Relaxed structures: P21 HfZrO4(10-2) [ferroelectric hafnia (210)] on Pbca HfO2(011)

1 cell of HfZrO4(10-2) on 1 of HfO2(011), with [010] along [100]; the film is strained by −0.5% and −1.0% in the plane and +0.9% along its normal. The learned potential PET-MAD placed the film on the substrate, for up to three pairs of terminations. DFT then relaxed up to 6 Å on each side of the interface, with the rest of the substrate held and the rest of the film rigid, and the same atoms of each slab alone.

The interface (48 Hf, 128 O and 16 Zr atoms), relaxed in r2SCAN+rVV10:
192
Lattice="5.037 0 0 0 11.2489 0 0 0 50.4" pbc="T T F"
O 0.531 0.666 6.791
O 2.388 6.559 6.931
Hf 1.381 4.963 7.494
O 2.559 3.293 7.578
Hf 4.285 10.659 7.583
O 0.095 3.296 7.695
O 0.124 8.842 7.728
O 2.68 9.297 7.87
O 4.642 5.66 8.138
Hf 3.68 7.471 8.179
Hf 1.297 1.777 8.278
O 3.07 0.688 8.503
Hf 3.849 3.843 9.171
O 2.065 5.073 9.329
O 0.369 11.083 9.271
Hf 1.353 9.248 9.475
O 0.026 7.657 9.939
O 0.064 2.301 10.034
O 2.563 7.576 9.955
O 2.558 2.433 10.211
Hf 3.752 0.721 10.523
O 3.097 10.027 10.465
O 4.475 5.002 10.802
Hf 1.214 6.138 10.87
O 0.644 9.457 11.548
Hf 3.833 8.391 11.556
Hf 1.23 2.569 11.872
O 1.879 4.489 11.985
O 2.506 0.842 12.187
O 5.025 0.785 12.295
O 2.506 6.882 12.404
O 5.025 6.825 12.512
O 4.375 3.171 12.731
Hf 3.749 5.109 12.81
O 3.181 9.522 13.111
Hf 1.288 10.563 13.134
Hf 3.749 1.519 13.875
O 1.856 2.561 13.898
Hf 1.288 6.974 14.199
O 0.662 8.912 14.278
O 0.012 5.258 14.497
O 2.531 5.201 14.605
O 0.012 0.049 14.714
O 2.531 11.241 14.822
O 3.181 7.588 15.041
Hf 3.807 9.525 15.12
O 4.375 2.689 15.421
Hf 1.23 3.731 15.444
Hf 3.807 5.936 16.185
O 0.662 6.977 16.208
Hf 1.23 0.142 16.509
O 1.856 2.079 16.588
O 2.506 9.674 16.807
O 5.025 9.617 16.915
O 2.506 4.465 17.024
O 5.025 4.408 17.132
O 4.375 0.755 17.351
Hf 3.749 2.692 17.43
O 3.181 7.105 17.731
Hf 1.288 8.147 17.754
O 1.856 0.144 18.518
Hf 3.749 10.352 18.495
Hf 1.288 4.558 18.819
O 0.662 6.495 18.898
O 0.012 2.841 19.117
O 2.531 2.785 19.225
O 0.012 8.881 19.334
O 2.528 8.825 19.446
O 3.18 5.175 19.663
Hf 3.806 7.107 19.745
O 4.37 0.272 20.045
Hf 1.229 1.316 20.068
Hf 3.808 3.526 20.815
O 0.671 4.564 20.831
Hf 1.222 8.971 21.133
O 1.847 10.906 21.226
O 2.511 7.27 21.44
O 5.027 7.193 21.533
O 2.506 2.048 21.651
O 5.024 1.992 21.761
O 4.353 9.585 21.96
Hf 3.742 0.276 22.056
O 3.194 4.687 22.355
Hf 1.295 5.737 22.382
Hf 3.751 7.94 23.125
O 1.775 8.93 23.177
Hf 1.29 2.152 23.453
O 0.658 4.091 23.502
O 0.011 0.424 23.74
O 2.519 0.383 23.871
O 0.047 6.521 23.997
O 2.57 6.372 24.06
O 3.167 2.78 24.316
Hf 3.85 4.691 24.392
O 4.13 9.212 24.63
Hf 1.186 10.154 24.681
Hf 3.805 1.084 25.444
O 0.649 2.181 25.451
Zr 1.347 6.568 25.782
O 1.104 8.541 25.974
O 0.075 4.826 26.082
O 2.602 4.8 26.213
O 2.564 10.735 26.274
O 0.043 10.944 26.385
O 3.385 7.157 26.575
Zr 3.902 9.097 26.718
O 3.176 2.192 27.002
Hf 1.341 3.302 27.01
Hf 3.885 5.507 27.79
O 0.74 6.571 27.813
Zr 1.348 10.978 28.086
O 0.715 1.666 28.171
O 0.088 9.26 28.415
O 0.094 4.037 28.594
O 2.614 9.214 28.552
O 2.615 3.956 28.724
O 3.22 0.341 28.982
Zr 3.875 2.256 29.051
O 3.22 6.636 29.33
Hf 1.367 7.721 29.349
Hf 3.874 9.932 30.131
O 0.672 11.039 30.126
Zr 1.354 4.156 30.432
O 0.7 6.067 30.484
O 0.096 2.463 30.757
O 2.623 2.388 30.907
O 0.105 8.448 30.906
O 2.619 8.362 31.065
O 3.191 4.782 31.361
Zr 3.878 6.683 31.392
Hf 1.361 0.897 31.686
O 3.177 11.028 31.686
Hf 3.878 3.117 32.476
O 0.657 4.235 32.477
Zr 1.359 8.582 32.771
O 0.674 10.48 32.804
O 0.101 6.902 33.096
O 0.105 1.625 33.253
O 2.623 6.814 33.254
O 2.619 1.538 33.412
O 3.191 9.208 33.708
Zr 3.878 11.109 33.739
O 3.177 4.204 34.033
Hf 1.361 5.323 34.033
Hf 3.878 7.542 34.823
O 0.657 8.66 34.824
Zr 1.359 1.759 35.118
O 0.674 3.657 35.151
O 0.101 0.079 35.443
O 0.105 6.051 35.6
O 2.623 11.239 35.601
O 2.619 5.964 35.759
O 3.191 2.384 36.055
Zr 3.878 4.285 36.086
O 3.177 8.63 36.381
Hf 1.361 9.748 36.38
Hf 3.878 0.719 37.17
O 0.657 1.837 37.171
Zr 1.359 6.184 37.465
O 0.674 8.082 37.498
O 0.101 4.504 37.79
O 2.623 4.416 37.948
O 0.105 10.476 37.947
O 2.619 10.389 38.106
O 3.158 6.804 38.434
Zr 3.862 8.686 38.437
Hf 1.437 2.874 38.713
O 3.223 1.756 38.769
Hf 3.93 5.119 39.479
O 0.589 6.324 39.521
O 0.688 1.23 39.799
Zr 1.286 10.558 39.764
O 0.024 8.954 40.133
O 0.21 3.663 40.228
O 2.56 8.882 40.328
O 2.742 3.553 40.427
Zr 4.097 1.978 40.887
O 2.866 0.141 41.03
O 2.947 6.027 41.09
Hf 1.252 7.41 41.158
O 0.372 10.82 41.825
Hf 3.746 9.526 42.022
Zr 1.646 3.918 42.14
O 0.448 5.616 42.185
O 0.468 2.313 42.502
O 2.975 2.246 42.594
O 5.004 8.069 42.591
Hf 1.803 0.651 42.725
O 2.52 7.93 42.756
Zr 3.738 6.347 42.923
O 2.956 10.562 43.547
O 2.728 4.815 43.605

The strained slab of P21 HfZrO4(10-2) [ferroelectric hafnia (210)] alone (16 Hf, 64 O and 16 Zr atoms), relaxed in r2SCAN+rVV10:
96
Lattice="5.037 0 0 0 11.2489 0 0 0 32" pbc="T T F"
O 0.194 8.06 6.829
O 0.433 2.314 6.887
Zr 1.222 6.526 7.487
Hf 4.328 0.972 7.705
O 5.035 4.953 7.666
O 2.484 4.803 7.835
O 0.463 10.629 7.84
O 2.991 10.559 7.94
O 2.959 7.26 8.25
Zr 4.175 8.95 8.294
Hf 1.222 3.353 8.404
O 2.889 2.052 8.609
Hf 3.769 5.472 9.265
O 0.426 6.857 9.33
O 0.349 1.491 9.401
Zr 1.586 10.901 9.54
O 0.229 9.329 10.01
O 0.035 4.004 10.094
O 2.733 9.206 10.202
O 2.538 3.929 10.29
O 3.224 0.393 10.626
Zr 3.803 2.324 10.65
O 3.111 6.554 10.912
Hf 1.412 7.755 10.945
Hf 3.958 10 11.712
O 0.716 11.117 11.667
Zr 1.345 4.192 11.988
O 0.643 6.072 11.999
O 0.103 2.494 12.29
O 2.625 2.396 12.482
O 0.107 8.456 12.481
O 2.621 8.369 12.64
O 3.194 4.79 12.935
Zr 3.881 6.691 12.966
Hf 1.363 0.905 13.261
O 3.179 11.036 13.261
Hf 3.88 3.124 14.051
O 0.659 4.242 14.051
Zr 1.361 8.59 14.346
O 0.676 10.488 14.378
O 0.103 6.91 14.67
O 0.107 1.633 14.828
O 2.625 6.822 14.829
O 2.621 1.546 14.987
O 3.194 9.215 15.282
Zr 3.881 11.116 15.313
O 3.179 4.212 15.608
Hf 1.363 5.33 15.608
Hf 3.88 7.55 16.398
O 0.659 8.668 16.398
Zr 1.361 1.766 16.693
O 0.676 3.665 16.725
O 0.103 0.087 17.017
O 0.107 6.058 17.175
O 2.625 11.247 17.176
O 2.621 5.971 17.334
O 3.194 2.392 17.629
Zr 3.881 4.293 17.66
O 3.179 8.638 17.955
Hf 1.363 9.756 17.955
Hf 3.88 0.726 18.745
O 0.659 1.845 18.745
Zr 1.361 6.192 19.04
O 0.676 8.09 19.072
O 0.103 4.512 19.364
O 2.625 4.424 19.523
O 0.107 10.484 19.522
O 2.621 10.397 19.681
O 3.16 6.812 20.009
Zr 3.864 8.694 20.011
O 3.225 1.764 20.344
Hf 1.439 2.881 20.288
Hf 3.932 5.127 21.053
O 0.591 6.331 21.095
Zr 1.288 10.566 21.339
O 0.69 1.237 21.373
O 0.026 8.961 21.707
O 0.212 3.671 21.802
O 2.562 8.89 21.902
O 2.744 3.561 22.002
Zr 4.099 1.985 22.462
O 2.868 0.148 22.604
O 2.949 6.035 22.664
Hf 1.255 7.417 22.732
O 0.374 10.828 23.4
Hf 3.748 9.534 23.596
Zr 1.648 3.925 23.715
O 0.451 5.624 23.759
O 0.471 2.321 24.077
O 2.977 2.254 24.169
O 5.006 8.076 24.165
Hf 1.805 0.658 24.3
O 2.522 7.938 24.331
Zr 3.741 6.354 24.498
O 2.958 10.57 25.121
O 2.73 4.823 25.179
